Relaxed structures: P42/mnm MnF2(100) on C2/c BiVO4(110)

4 cells of MnF2(100) on 2 of BiVO4(110), with [001] along [1-10]; the film is strained by +4.4% and −2.7% in the plane and −0.9% along its normal. The learned potential PET-MAD placed the film on the substrate, for up to three pairs of terminations. DFT then relaxed up to 6 Å on each side of the interface, with the rest of the substrate held and the rest of the film rigid, and the same atoms of each slab alone.

The interface (16 Bi, 64 F, 32 Mn, 64 O and 16 V atoms), relaxed in r2SCAN+rVV10:
192
Lattice="-2.5544 6.323 0 -7.6664 -6.323 0 0 0 51.84" pbc="T T F"
O -4.667 -2.325 6.805
O -2.111 3.998 6.805
Bi -6.342 -4.201 7.039
Bi -3.786 2.122 7.039
O -8.31 -0.037 7.218
O -3.2 -0.037 7.218
O -5.653 1.022 7.681
O -0.542 1.022 7.681
V -8.828 -1.511 7.881
V -3.718 -1.511 7.881
O -7.395 -2.547 8.176
O -4.839 3.776 8.176
O -5.26 -4.105 8.89
O -2.704 2.218 8.89
V -6.404 1.169 9.181
V -1.294 1.169 9.181
O -9.644 -1.286 9.419
O -4.534 -1.286 9.419
O -7.072 -0.229 9.948
O -1.962 -0.229 9.948
O -7.771 -4.564 10.215
O -5.215 1.76 10.215
Bi -6.339 -2.432 10.276
Bi -3.783 3.891 10.276
Bi -8.916 0.146 11.526
Bi -3.806 0.146 11.526
O -5.08 -4.097 11.641
O -2.524 2.226 11.641
O -8.228 -2.155 11.869
O -3.117 -2.155 11.869
O -5.672 -1.178 12.301
O -3.116 5.145 12.301
V -6.385 2.811 12.658
V -1.274 2.811 12.658
O -7.664 -4.643 12.949
O -5.108 1.68 12.949
O -7.663 0.281 13.546
O -2.552 0.281 13.546
V -6.386 -0.85 13.836
V -1.275 -0.85 13.836
O -4.543 -3.183 14.193
O -1.988 3.14 14.193
O -7.099 -2.207 14.625
O -4.543 4.116 14.625
O -5.109 -0.305 14.869
O -2.553 6.018 14.869
Bi -6.386 -4.543 15
Bi -3.83 1.78 15
Bi -8.941 -1.89 16.174
Bi -3.831 -1.89 16.174
O -7.663 0.195 16.306
O -2.553 0.195 16.306
O -8.229 -4.226 16.549
O -5.673 2.097 16.549
O -5.674 -3.249 16.981
O -3.118 3.074 16.981
V -6.386 0.74 17.338
V -1.276 0.74 17.338
O -5.109 -0.391 17.629
O -2.553 5.932 17.629
O -7.664 -1.79 18.225
O -2.554 -1.79 18.225
V -6.387 -2.921 18.516
V -3.831 3.402 18.516
O -7.099 1.069 18.873
O -1.989 1.069 18.873
O -7.07 -4.292 19.281
O -4.527 2.03 19.268
O -5.114 -2.358 19.529
O -2.566 3.958 19.546
Bi -8.972 -0.287 19.657
Bi -3.864 -0.279 19.655
Bi -6.454 2.316 20.864
Bi -1.336 2.329 20.886
O -7.622 -1.888 20.983
O -2.489 -1.875 21.013
O -5.726 0.06 21.148
O -0.608 0.068 21.237
O -8.231 1.073 21.721
O -3.151 1.2 21.725
V -6.396 -1.306 21.996
V -3.837 5.022 22.053
O -5.091 -2.443 22.255
O -2.515 3.898 22.323
O -7.847 -3.927 23.003
O -5.379 2.483 23.006
V -6.497 -5.04 23.245
V -4.003 1.403 23.231
O -7.146 -1.172 23.53
O -2.083 -1.097 23.564
O -4.645 -0.076 23.669
O -9.693 -0.153 23.852
Bi -8.92 -2.287 24.214
Bi -3.897 -2.167 24.162
O -7.97 1.852 24.432
O -3.05 2.034 24.502
F -7.407 -3.619 25.978
F -5.004 3.56 25.993
F -8.246 -0.894 26.102
F -3.74 -0.133 26.175
Mn -8.405 1.172 26.317
Mn -3.613 1.99 26.449
Mn -2.043 -0.889 26.942
Mn -6.667 -2.011 26.963
F -5.095 -3.408 27.354
F -1.888 1.185 27.44
F -2.957 4.325 27.357
F -6.282 -0.146 27.515
F -9.368 0.59 28.079
F -4.69 1.999 28.224
F -7.899 -2.607 28.454
F -3.328 -1.232 28.496
Mn -9.554 -1.408 29.015
Mn -6.354 3.139 29.045
Mn -8.347 -4.589 29.059
Mn -5.015 0.059 29.069
F -5.422 -1.903 29.858
F -0.933 -0.255 29.863
F -6.616 1.281 29.947
F -2.218 2.948 29.914
F -6.986 -4.224 30.578
F -8.284 -1.008 30.582
F -3.77 0.537 30.602
F -5.089 3.659 30.621
Mn -6.707 -2.282 31.444
Mn -2.235 -0.701 31.444
Mn -7.984 0.88 31.444
Mn -3.512 2.461 31.444
F -5.192 -3.553 32.384
F -6.469 -0.391 32.384
F -1.997 1.19 32.384
F -3.274 4.351 32.384
F -8.066 -2.762 32.9
F -3.594 -1.181 32.9
F -9.343 0.399 32.9
F -4.872 1.98 32.9
Mn -8.304 -4.653 33.84
Mn -3.833 -3.072 33.84
Mn -9.582 -1.491 33.84
Mn -5.11 0.09 33.84
F -5.348 -1.801 34.779
F -0.876 -0.221 34.779
F -6.625 1.36 34.779
F -2.153 2.941 34.779
F -6.945 -4.172 35.296
F -8.222 -1.011 35.296
F -3.751 0.57 35.296
F -5.028 3.731 35.296
Mn -6.707 -2.282 36.235
Mn -2.235 -0.701 36.235
Mn -7.984 0.88 36.235
Mn -3.512 2.461 36.235
F -5.192 -3.553 37.174
F -6.469 -0.391 37.174
F -1.997 1.19 37.174
F -3.274 4.351 37.174
F -8.066 -2.762 37.691
F -3.594 -1.181 37.691
F -9.343 0.399 37.691
F -4.872 1.98 37.691
Mn -8.304 -4.653 38.63
Mn -3.833 -3.072 38.63
Mn -9.582 -1.491 38.63
Mn -5.11 0.09 38.63
F -5.348 -1.801 39.569
F -0.876 -0.221 39.569
F -6.625 1.36 39.569
F -2.153 2.941 39.569
F -6.945 -4.172 40.086
F -8.222 -1.011 40.086
F -3.751 0.57 40.086
F -5.028 3.731 40.086
Mn -6.707 -2.282 41.025
Mn -2.235 -0.701 41.025
Mn -7.984 0.88 41.025
Mn -3.512 2.461 41.025
F -5.192 -3.553 41.965
F -6.469 -0.391 41.965
F -1.997 1.19 41.965
F -3.274 4.351 41.965
F -8.066 -2.762 42.481
F -3.594 -1.181 42.481
F -9.343 0.399 42.481
F -4.872 1.98 42.481
Mn -8.304 -4.653 43.421
Mn -3.833 -3.072 43.421
Mn -9.582 -1.491 43.421
Mn -5.11 0.09 43.421
F -5.348 -1.801 44.36
F -0.876 -0.221 44.36
F -6.625 1.36 44.36
F -2.153 2.941 44.36

The strained slab of P42/mnm MnF2(100) alone (64 F and 32 Mn atoms), relaxed in r2SCAN+rVV10:
96
Lattice="-2.5544 6.323 0 -7.6664 -6.323 0 0 0 32" pbc="T T F"
F -7.243 -4.151 6.695
F -8.52 -0.989 6.694
F -4.048 0.591 6.697
F -5.325 3.753 6.699
Mn -7.25 -2.333 7.574
Mn -2.776 -0.751 7.575
Mn -8.527 0.828 7.574
Mn -4.054 2.409 7.575
F -5.604 -3.58 8.492
F -6.881 -0.418 8.492
F -2.41 1.163 8.494
F -3.686 4.325 8.492
F -7.248 -5.949 9.103
F -8.525 -2.788 9.103
F -4.052 -1.204 9.105
F -5.329 1.957 9.105
Mn -4.296 -3.123 10.013
Mn -5.573 0.039 10.013
Mn -1.101 1.618 10.014
Mn -2.378 4.779 10.014
F -5.786 -1.868 10.941
F -1.313 -0.289 10.941
F -7.063 1.293 10.941
F -2.59 2.872 10.941
F -7.381 -4.231 11.476
F -8.659 -1.07 11.476
F -4.187 0.511 11.476
F -5.465 3.672 11.476
Mn -7.157 -2.321 12.407
Mn -2.685 -0.741 12.407
Mn -8.434 0.84 12.407
Mn -3.962 2.421 12.407
F -5.641 -3.592 13.346
F -6.919 -0.431 13.346
F -2.447 1.15 13.346
F -3.724 4.312 13.346
F -7.239 -5.963 13.863
F -8.516 -2.802 13.863
F -4.044 -1.221 13.863
F -5.321 1.941 13.863
Mn -4.282 -3.112 14.802
Mn -5.56 0.05 14.802
Mn -1.088 1.631 14.802
Mn -2.365 4.792 14.802
F -5.798 -1.841 15.742
F -1.326 -0.26 15.742
F -7.075 1.321 15.742
F -2.603 2.901 15.742
F -7.395 -4.212 16.258
F -8.672 -1.051 16.258
F -4.2 0.53 16.258
F -5.478 3.692 16.258
Mn -7.157 -2.321 17.198
Mn -2.685 -0.741 17.198
Mn -8.434 0.84 17.198
Mn -3.962 2.421 17.198
F -5.641 -3.592 18.137
F -6.919 -0.431 18.137
F -2.447 1.15 18.137
F -3.724 4.312 18.137
F -7.239 -5.963 18.654
F -8.516 -2.802 18.654
F -4.044 -1.221 18.654
F -5.321 1.941 18.654
Mn -4.282 -3.112 19.593
Mn -5.56 0.05 19.593
Mn -1.088 1.631 19.593
Mn -2.365 4.792 19.593
F -5.798 -1.841 20.532
F -1.326 -0.26 20.532
F -7.075 1.321 20.532
F -2.603 2.901 20.532
F -7.395 -4.212 21.049
F -8.672 -1.051 21.049
F -4.2 0.53 21.049
F -5.478 3.692 21.049
Mn -7.157 -2.321 21.988
Mn -2.685 -0.741 21.988
Mn -8.434 0.84 21.988
Mn -3.962 2.421 21.988
F -5.641 -3.592 22.927
F -6.919 -0.431 22.927
F -2.447 1.15 22.927
F -3.724 4.312 22.927
F -7.239 -5.963 23.444
F -8.516 -2.802 23.444
F -4.044 -1.221 23.444
F -5.321 1.941 23.444
Mn -4.282 -3.112 24.383
Mn -5.56 0.05 24.383
Mn -1.088 1.631 24.383
Mn -2.365 4.792 24.383
F -5.798 -1.841 25.323
F -1.326 -0.26 25.323
F -7.075 1.321 25.323
F -2.603 2.901 25.323
